Relaxed structures: Fd-3m C(100) on Pm-3m BaSnO3(100)

5 cells of C(100) on 2 of BaSnO3(100), with [031] along [011]; the film is strained by +3.6% and +3.6% in the plane and −0.9% along its normal. The learned potential PET-MAD placed the film on the substrate, for up to three pairs of terminations. DFT then relaxed up to 6 Å on each side of the interface, with the rest of the substrate held and the rest of the film rigid, and the same atoms of each slab alone.

The interface (Ba10C80H10O30Sn10), relaxed in r2SCAN+rVV10:
140
Lattice="4.1233 4.1233 0 -4.1233 4.1233 0 0 0 48" pbc="T T F"
O 2.059 2.06 6.8
O 2.059 6.183 6.8
Ba -4.122 4.122 6.924
Ba 0.001 4.122 6.924
Sn -2.063 6.183 8.839
Sn 2.061 6.183 8.839
O 0 2.06 8.861
O -2.061 4.122 8.861
O 2.062 4.122 8.861
O 0 6.183 8.861
O -2.063 2.062 10.91
O 2.061 2.062 10.91
Ba -0.003 4.12 10.939
Ba 4.121 4.12 10.939
Sn -2.062 2.062 12.973
O 0 2.062 12.973
Sn 2.062 2.062 12.973
O -2.062 4.123 12.973
O 2.062 4.123 12.973
O 0 6.185 12.973
Ba 0 0 15.035
O -2.062 2.062 15.035
O 2.062 2.062 15.035
Ba 0 4.123 15.035
Sn -2.062 2.062 17.096
O 0 2.062 17.096
Sn 2.062 2.062 17.096
O -2.062 4.123 17.096
O 2.062 4.123 17.096
O 0 6.185 17.096
Ba 0 0 19.158
O -2.062 2.062 19.158
O 2.062 2.062 19.158
Ba 0 4.123 19.158
O 0.002 2.061 21.087
Sn 2.055 2.077 21.247
O -2.071 4.124 21.246
O 2.065 4.12 21.201
Sn 2.065 6.169 21.201
O -0.002 6.178 21.259
Ba 0.072 0.082 23.199
Ba -0.063 4.046 23.192
O -1.792 1.984 23.26
O 1.779 2.136 23.38
O -0.016 6.176 24.474
Sn 1.843 6.09 25.233
O -2.002 3.924 25.527
Sn -1.752 6.328 25.477
O -0.374 1.169 25.694
O 0.868 3.733 25.688
C -1.877 4.612 26.856
C -0.412 0.701 27.03
C 3.212 3.291 27.114
C 0.783 4.141 27.05
C 1.28 5.687 27.167
C -0.648 4.145 27.763
C -3.135 4.82 27.784
C 1.877 3.365 27.926
C 2.618 5.608 27.927
C 0.178 6.548 27.893
C 1.398 2.025 28.687
C -1.048 2.817 28.676
C -3.471 3.627 28.771
C -0.305 5.336 28.77
C 2.246 4.482 28.894
C 0.178 2.426 29.59
C -2.269 3.243 29.627
C -1.502 5.727 29.631
C 3.499 4.062 29.686
C 0.981 4.902 29.685
C -0.223 1.186 30.522
C 0.577 3.657 30.524
C -1.885 4.484 30.517
C 1.414 6.137 30.532
C -1.058 6.955 30.536
C -1.472 1.596 31.409
C 1.826 3.245 31.409
C -0.648 4.07 31.409
C -3.122 4.895 31.409
C 0.177 6.544 31.409
C 1.414 2.008 32.291
C -1.06 2.833 32.291
C -3.534 3.658 32.291
C 2.239 4.482 32.291
C -0.235 5.307 32.291
C 0.177 2.421 33.173
C -2.297 3.245 33.173
C 3.476 4.07 33.173
C 1.002 4.895 33.173
C -1.472 5.719 33.173
C -0.235 1.184 34.055
C 0.589 3.658 34.055
C -1.885 4.482 34.055
C 1.414 6.132 34.055
C -1.06 6.956 34.055
C -1.472 1.596 34.937
C 1.826 3.245 34.937
C -0.648 4.07 34.937
C -3.122 4.895 34.937
C 0.177 6.544 34.937
C 1.414 2.008 35.819
C -1.06 2.833 35.819
C -3.534 3.658 35.819
C 2.239 4.482 35.819
C -0.235 5.307 35.819
C 0.177 2.42 36.697
C -2.297 3.245 36.697
C 3.475 4.07 36.697
C 1.001 4.894 36.697
C -1.473 5.719 36.697
C -0.235 1.184 37.577
C 0.59 3.658 37.577
C -1.884 4.482 37.577
C 1.414 6.132 37.577
C -1.06 6.956 37.577
C -1.472 1.593 38.452
C 1.826 3.243 38.452
C -0.648 4.067 38.452
C -3.122 4.892 38.452
C 0.177 6.541 38.452
C 1.413 2.002 39.346
C -1.061 2.827 39.346
C -3.535 3.651 39.346
C 2.238 4.476 39.346
C -0.236 5.301 39.346
C 0.224 2.559 40.174
C -2.249 3.384 40.174
C 3.523 4.208 40.174
C 1.049 5.033 40.174
C -1.425 5.857 40.174
H -0.285 1.041 40.444
H 0.54 3.514 40.444
H -1.934 4.339 40.444
H 1.365 5.989 40.444
H -1.109 6.813 40.444
H 0.089 2.142 41.171
H -2.385 2.967 41.171
H 3.388 3.792 41.171
H 0.914 4.616 41.171
H -1.56 5.441 41.171

The strained slab of Fd-3m C(100) alone (C80H10), relaxed in r2SCAN+rVV10:
90
Lattice="4.1233 4.1233 0 -4.1233 4.1233 0 0 0 28" pbc="T T F"
C -1.856 4.644 6.915
C -0.419 0.559 7.08
C 3.252 3.376 7.092
C 0.747 4.244 7.093
C 1.198 5.554 7.082
C 1.844 3.347 7.742
C -0.699 4.116 7.683
C -3.107 4.765 7.699
C 2.61 5.581 7.734
C 0.163 6.529 7.744
C 1.401 2.024 8.566
C -1.057 2.784 8.553
C -3.457 3.582 8.688
C -0.331 5.355 8.686
C 2.228 4.465 8.777
C 0.163 2.393 9.466
C -2.27 3.2 9.528
C -1.522 5.719 9.53
C 3.486 4.032 9.583
C 0.969 4.889 9.582
C -0.232 1.157 10.415
C 0.566 3.637 10.412
C -1.895 4.457 10.415
C 1.409 6.112 10.439
C -1.074 6.936 10.439
C -1.482 1.573 11.307
C 1.816 3.223 11.307
C -0.658 4.048 11.307
C -3.132 4.872 11.307
C 0.167 6.521 11.307
C 1.404 1.986 12.189
C -1.07 2.811 12.189
C -3.544 3.635 12.189
C 2.229 4.46 12.189
C -0.245 5.285 12.189
C 0.167 2.398 13.071
C -2.307 3.223 13.071
C 3.466 4.048 13.071
C 0.992 4.872 13.071
C -1.482 5.697 13.071
C -0.245 1.161 13.953
C 0.579 3.635 13.953
C -1.895 4.46 13.953
C 1.404 6.109 13.953
C -1.07 6.934 13.953
C -1.482 1.573 14.835
C 1.816 3.223 14.835
C -0.658 4.048 14.835
C -3.132 4.872 14.835
C 0.167 6.521 14.835
C 1.404 1.986 15.717
C -1.07 2.811 15.717
C -3.544 3.635 15.717
C 2.229 4.46 15.717
C -0.245 5.285 15.717
C 0.167 2.398 16.595
C -2.307 3.223 16.595
C 3.465 4.047 16.595
C 0.991 4.872 16.595
C -1.483 5.697 16.595
C -0.245 1.161 17.475
C 0.58 3.635 17.475
C -1.894 4.46 17.475
C 1.404 6.109 17.475
C -1.07 6.934 17.475
C -1.482 1.571 18.351
C 1.816 3.22 18.351
C -0.658 4.045 18.351
C -3.132 4.87 18.351
C 0.167 6.519 18.351
C 1.403 1.98 19.244
C -1.071 2.804 19.244
C -3.545 3.629 19.244
C 2.228 4.453 19.244
C -0.246 5.278 19.244
C 0.214 2.536 20.072
C -2.26 3.361 20.072
C 3.513 4.186 20.072
C 1.039 5.01 20.072
C -1.435 5.835 20.072
H -0.295 1.018 20.343
H 0.53 3.492 20.343
H -1.944 4.317 20.343
H 1.355 5.966 20.343
H -1.119 6.791 20.343
H 0.079 2.12 21.07
H -2.395 2.944 21.07
H 3.378 3.769 21.07
H 0.904 4.594 21.07
H -1.57 5.418 21.07
